Relaxed structures: LuF3

One point defect at a time was put into LuF3: F interstitial; H interstitial; Li interstitial. The perfect cell has 32 atoms. Its lattice was held, and the atoms relaxed.

A neutral F interstitial in LuF3 (Pm-3m), 32-atom cell, spin-polarized, relaxed in r2SCAN:
33
Lattice="6.0321 3.4826 -4.9252 0 6.9652 4.9252 6.0321 -3.4826 4.9252" pbc="T T T"
Lu 3.019 1.74 -2.46
F 4.524 0.871 -1.231
F 7.547 0.865 -1.222
F 3.066 3.458 -1.186
Lu 0.001 -0.001 0
Lu 6.029 0.002 -0.002
F 5.203 4.746 0.678
F 1.508 -0.871 1.231
F 4.535 -0.876 1.238
F 7.541 -0.87 1.231
F 10.546 -0.866 1.226
F 0.024 1.727 1.249
F 5.981 1.775 1.194
F 10.555 4.353 1.232
F 7.691 4.269 1.348
F 3.067 6.932 1.269
F 3.845 3.964 1.787
Lu 3.015 -1.741 2.462
Lu 6.036 3.481 2.466
F 10.413 2.698 3.57
F 5.982 5.249 3.649
F 7.532 -2.606 3.684
F 2.993 0.012 3.674
F 1.509 2.612 3.693
F 7.541 2.613 3.694
F 0.023 5.211 3.714
F 4.669 2.524 3.818
Lu 3.028 1.734 4.934
Lu 9.045 1.744 4.922
F 7.388 0.955 6.038
F 2.992 3.497 6.138
Lu 6.021 0.006 7.378
F 4.524 4.352 8.619

A neutral F interstitial in LuF3 (Pm-3m), 32-atom cell, spin-polarized, relaxed in PBEsol:
33
Lattice="6.0211 3.4763 -4.9162 0 6.9526 4.9162 6.0211 -3.4763 4.9162" pbc="T T T"
Lu 3.013 1.737 -2.456
F 7.534 0.864 -1.22
F 3.058 3.453 -1.186
F 7.526 6.082 -1.229
F 6.042 8.678 -1.21
Lu 0.001 -0.001 0
Lu 6.019 0.002 -0.002
Lu 3.013 5.213 0.003
F 5.2 4.746 0.675
F 1.506 -0.869 1.228
F 7.527 -0.865 1.232
F 10.527 -0.864 1.224
F 0.023 1.725 1.245
F 5.972 1.77 1.193
F 9.009 6.965 1.212
F 7.675 4.262 1.342
F 3.053 6.925 1.259
F 3.832 3.955 1.79
Lu 3.01 -1.738 2.457
Lu 6.018 3.478 2.456
F 10.396 2.691 3.564
F 5.98 5.235 3.649
F 2.99 0.012 3.668
F 7.526 2.604 3.686
F 4.516 7.818 3.685
F 4.656 2.522 3.808
Lu 3.021 1.731 4.925
F 7.378 0.95 6.031
F 4.516 0.869 6.145
F 4.526 6.079 6.15
Lu 6.01 0.006 7.365
F 4.516 4.345 8.603
F 7.519 4.35 8.594

A neutral H interstitial in LuF3 (Pm-3m), 32-atom cell, spin-polarized, relaxed in r2SCAN:
{"group": "Pm-3m", "cell": {"a": 8.531}, "sites": [["F", "12i", 0, 0.2505, 0.2505], ["F", "12j", 0.2501, 0.2501, 0.5], ["H", "1a", 0, 0, 0], ["Lu", "8g", 0.25, 0.25, 0.25]]}

A neutral H interstitial in LuF3 (Pm-3m), 32-atom cell, spin-polarized, relaxed in PBEsol:
{"group": "Pm-3m", "cell": {"a": 8.515}, "sites": [["F", "12i", 0, 0.2505, 0.2505], ["F", "12j", 0.2502, 0.2502, 0.5], ["H", "1a", 0, 0, 0], ["Lu", "8g", 0.2501, 0.2501, 0.2501]]}

A neutral H interstitial in LuF3 (Pm-3m), 32-atom cell, spin-polarized, relaxed in HSE06:
{"group": "Pm-3m", "cell": {"a": 8.566}, "sites": [["F", "12i", 0, 0.2507, 0.2507], ["F", "12j", 0.2502, 0.2502, 0.5], ["H", "1a", 0, 0, 0], ["Lu", "8g", 0.2501, 0.2501, 0.2501]]}

A neutral Li interstitial in LuF3 (Pm-3m), 32-atom cell, spin-polarized, relaxed in r2SCAN:
{"group": "P4mm", "cell": {"a": 8.531, "c": 8.531}, "sites": [["F", "4d", 0.2486, 0.2486, 0.7491], ["F", "4d", 0.2486, 0.2486, 0.2509], ["F", "4e", 0, 0.2189, 0.5001], ["F", "4e", 0, 0.2484, 0], ["F", "4f", 0.1882, 0.5, 0.4998], ["F", "4f", 0.2486, 0.5, 0.0001], ["Li", "1a", 0, 0, 0.4999], ["Lu", "4d", 0.2502, 0.2502, 0], ["Lu", "4d", 0.2603, 0.2603, 0.5]]}

A neutral Li interstitial in LuF3 (Pm-3m), 32-atom cell, spin-polarized, relaxed in PBEsol:
{"group": "P4mm", "cell": {"a": 8.515, "c": 8.515}, "sites": [["F", "4d", 0.2488, 0.2488, 0.7491], ["F", "4d", 0.249, 0.249, 0.2509], ["F", "4e", 0, 0.2195, 0.5], ["F", "4e", 0, 0.2483, 0], ["F", "4f", 0.1901, 0.5, 0.4999], ["F", "4f", 0.2484, 0.5, 0], ["Li", "1a", 0, 0, 0.5004], ["Lu", "4d", 0.2502, 0.2502, 0], ["Lu", "4d", 0.2602, 0.2602, 0.5]]}
